Relaxed structures from a DFT study of these cases:
- Zn in place of one Pd atom in the top plane of the Pd(111) surface
- Zn in place of one Pd atom 2.3 Å below the Pd(111) surface
- Zn in place of one Pd atom 4.5 Å below the Pd(111) surface

They can include metastable forms, forms that only their symmetry keeps from distorting, and reference structures, such as a clean host or a free molecule. Many lattices were held, and may come from another functional. Learned potentials proposed many of the starting structures, and made any amorphous part.

A slab (53 Pd and 1 Zn atoms), relaxed in rev-vdW-DF2 with the first 18 atoms held:
54
Lattice="8.2915 0 0 -4.1457 7.1806 0 0 0 24.8" pbc="T T F"
Pd 0 1.596 5.5
Pd 2.764 1.596 5.5
Pd 5.528 1.596 5.5
Pd -1.382 3.989 5.5
Pd 1.382 3.989 5.5
Pd 4.146 3.989 5.5
Pd -2.764 6.383 5.5
Pd 0 6.383 5.5
Pd 2.764 6.383 5.5
Pd 1.382 0.798 7.757
Pd 4.146 0.798 7.757
Pd 6.91 0.798 7.757
Pd 0 3.191 7.757
Pd 2.764 3.191 7.757
Pd 5.528 3.191 7.757
Pd -1.382 5.585 7.757
Pd 1.382 5.585 7.757
Pd 4.146 5.585 7.757
Pd 0 0 10.001
Pd 2.764 0.001 10.002
Pd 5.528 0.001 10.003
Pd 1.383 2.393 10.002
Pd 4.146 2.394 10.007
Pd 6.909 2.393 10.002
Pd 0 4.787 9.99
Pd 2.765 4.787 10.002
Pd 5.527 4.787 10.002
Pd -1.379 3.991 12.245
Pd 1.38 3.991 12.245
Pd 0 6.38 12.246
Pd 0 1.596 12.251
Pd 2.766 1.597 12.262
Pd 5.526 1.597 12.262
Pd 4.146 3.987 12.262
Pd -2.763 6.383 12.252
Pd 2.764 6.383 12.252
Pd 1.381 0.798 14.496
Pd 4.146 0.803 14.52
Pd 6.911 0.798 14.496
Pd 0 3.193 14.502
Pd 2.769 3.189 14.52
Pd 5.523 3.189 14.519
Pd -1.381 5.585 14.503
Pd 1.382 5.585 14.503
Pd 4.146 5.586 14.496
Pd 0.001 0 16.737
Zn 4.147 2.393 16.704
Pd 2.775 0.023 16.763
Pd 5.518 0.023 16.763
Pd 1.408 2.391 16.762
Pd 6.885 2.391 16.762
Pd 0.001 4.787 16.759
Pd 2.779 4.766 16.762
Pd 5.513 4.766 16.762

A slab (53 Pd and 1 Zn atoms), relaxed in rev-vdW-DF2 with the first 18 atoms held:
54
Lattice="8.2915 0 0 -4.1457 7.1806 0 0 0 24.8" pbc="T T F"
Pd 0 1.596 5.5
Pd 2.764 1.596 5.5
Pd 5.528 1.596 5.5
Pd -1.382 3.989 5.5
Pd 1.382 3.989 5.5
Pd 4.146 3.989 5.5
Pd -2.764 6.383 5.5
Pd 0 6.383 5.5
Pd 2.764 6.383 5.5
Pd 1.382 0.798 7.757
Pd 4.146 0.798 7.757
Pd 6.91 0.798 7.757
Pd 0 3.191 7.757
Pd 2.764 3.191 7.757
Pd 5.528 3.191 7.757
Pd -1.382 5.585 7.757
Pd 1.382 5.585 7.757
Pd 4.146 5.585 7.757
Pd 0 0.003 9.997
Pd 2.766 0.001 10.009
Pd 5.525 0.001 10.009
Pd -1.381 2.394 10.004
Pd 1.38 2.394 10.003
Pd 4.145 2.391 10.009
Pd -2.762 4.785 9.997
Pd 0 4.785 10.004
Pd 2.761 4.785 9.997
Pd 4.146 3.989 12.242
Pd -2.765 6.381 12.242
Pd 2.765 6.381 12.242
Pd 0 1.594 12.261
Pd 2.777 1.586 12.273
Pd 5.513 1.586 12.274
Pd -1.383 3.989 12.261
Pd 1.383 3.989 12.261
Pd 0 6.398 12.273
Pd 1.406 0.795 14.492
Zn 4.144 0.795 14.54
Pd 6.884 0.795 14.492
Pd -0.001 3.189 14.507
Pd 2.776 3.167 14.492
Pd 5.514 3.167 14.492
Pd -1.371 5.604 14.492
Pd 1.369 5.604 14.492
Pd 4.145 5.582 14.472
Pd 2.774 0.003 16.731
Pd 5.513 0.003 16.731
Pd 4.144 2.374 16.731
Pd 2.761 4.781 16.73
Pd 5.525 4.782 16.73
Pd 4.143 7.176 16.73
Pd 1.378 2.39 16.763
Pd 6.91 2.39 16.763
Pd -0.002 4.781 16.762

A slab (53 Pd and 1 Zn atoms), relaxed in rev-vdW-DF2 with the first 18 atoms held:
54
Lattice="8.2915 0 0 -4.1457 7.1806 0 0 0 24.8" pbc="T T F"
Pd 0 1.596 5.5
Pd 2.764 1.596 5.5
Pd 5.528 1.596 5.5
Pd -1.382 3.989 5.5
Pd 1.382 3.989 5.5
Pd 4.146 3.989 5.5
Pd -2.764 6.383 5.5
Pd 0 6.383 5.5
Pd 2.764 6.383 5.5
Pd 1.382 0.798 7.757
Pd 4.146 0.798 7.757
Pd 6.91 0.798 7.757
Pd 0 3.191 7.757
Pd 2.764 3.191 7.757
Pd 5.528 3.191 7.757
Pd -1.382 5.585 7.757
Pd 1.382 5.585 7.757
Pd 4.146 5.585 7.757
Pd 1.383 2.394 10.009
Pd 4.145 2.393 9.996
Pd 6.908 2.395 10.009
Pd -2.764 4.787 9.996
Pd 0 4.8 10.016
Pd 2.763 4.787 9.996
Pd -1.372 7.175 10.016
Pd 1.371 7.175 10.016
Pd 4.145 7.179 10.009
Pd 2.774 1.576 12.249
Pd 5.517 1.576 12.249
Pd -1.37 4.009 12.249
Pd 1.369 4.009 12.249
Pd 4.145 3.99 12.237
Pd -2.741 6.385 12.248
Zn 0 6.383 12.248
Pd 2.741 6.385 12.248
Pd 0 1.596 12.256
Pd 1.379 0.801 14.497
Pd 4.145 0.787 14.471
Pd 6.911 0.801 14.497
Pd 0 3.191 14.497
Pd 2.763 3.193 14.482
Pd 5.527 3.193 14.482
Pd -1.371 5.593 14.47
Pd 1.371 5.593 14.471
Pd 4.145 5.587 14.482
Pd 2.766 0.001 16.739
Pd 5.524 0.001 16.739
Pd 0 4.793 16.739
Pd -0.001 0 16.756
Pd -1.385 2.397 16.756
Pd 1.383 2.397 16.756
Pd 4.145 2.404 16.752
Pd 2.771 4.785 16.752
Pd 5.52 4.785 16.752
